Relaxed surfaces of BaPd2GeAs (I4mm)

Miller indices refer to the conventional cell with roughly a = 4.5 Å, c = 10.4 Å. A slab's termination, or an adsorbate's site, needn't be the most stable one. Unless it was free, the lattice is the bulk crystal's, which may come from another functional.

A (001) slab (4 As, 4 Ba, 4 Ge and 8 Pd atoms), relaxed in RPBE with the first 6 atoms held:
20
Lattice="6.4488 0 0 0 6.4488 0 0 0 26.7732" pbc="T T F"
Ge 0 0 11.817
Ge 3.224 3.224 11.817
Ba 3.224 0 13.387
Ba 0 3.224 13.387
As 0 0 14.857
As 3.224 3.224 14.857
Ba 0 0 8.162
As 3.224 0 9.41
As 0 3.224 9.41
Pd 1.62 1.62 10.616
Pd 4.829 1.62 10.616
Pd 1.62 4.829 10.616
Pd 4.829 4.829 10.616
Pd 1.607 1.607 16.106
Pd 4.842 1.607 16.106
Pd 1.607 4.842 16.106
Pd 4.842 4.842 16.106
Ge 3.224 0 17.302
Ge 0 3.224 17.302
Ba 3.224 3.224 18.588

A (001) slab with H added as an adsorbate (4 As, 4 Ba, 4 Ge, 1 H and 8 Pd atoms), relaxed in RPBE with the first 13 atoms held:
21
Lattice="6.4488 0 0 0 6.4488 0 0 0 26.7732" pbc="T T F"
Ba 0 0 6.912
As 3.224 0 8.16
As 0 3.224 8.16
Pd 1.62 1.62 9.366
Pd 4.829 1.62 9.366
Pd 1.62 4.829 9.366
Pd 4.829 4.829 9.366
Ge 0 0 10.567
Ge 3.224 3.224 10.567
Ba 3.224 0 12.137
Ba 0 3.224 12.137
As 0 0 13.607
As 3.224 3.224 13.607
Pd 1.639 1.593 14.895
Pd 4.81 1.593 14.895
Pd 1.555 4.792 14.859
Pd 4.893 4.792 14.859
Ge 0 3.168 16.043
Ge 3.224 6.375 16
Ba 3.224 3.271 17.375
H 3.224 6.116 17.672

A (001) slab with H added as an adsorbate (4 As, 4 Ba, 4 Ge, 1 H and 8 Pd atoms), relaxed in RPBE with the first 13 atoms held:
21
Lattice="6.4488 0 0 0 6.4488 0 0 0 26.7732" pbc="T T F"
Ba 0 0 6.912
As 3.224 0 8.16
As 0 3.224 8.16
Pd 1.62 1.62 9.366
Pd 4.829 1.62 9.366
Pd 1.62 4.829 9.366
Pd 4.829 4.829 9.366
Ge 0 0 10.567
Ge 3.224 3.224 10.567
Ba 3.224 0 12.137
Ba 0 3.224 12.137
As 0 0 13.607
As 3.224 3.224 13.607
Pd 4.828 1.555 14.801
Pd 1.569 1.673 14.836
Pd 1.557 4.776 14.89
Pd 4.787 4.9 14.868
Ge 6.359 3.201 16.021
Ge 3.169 0.024 16.144
H 1.754 5.301 16.57
Ba 3.203 3.22 17.354
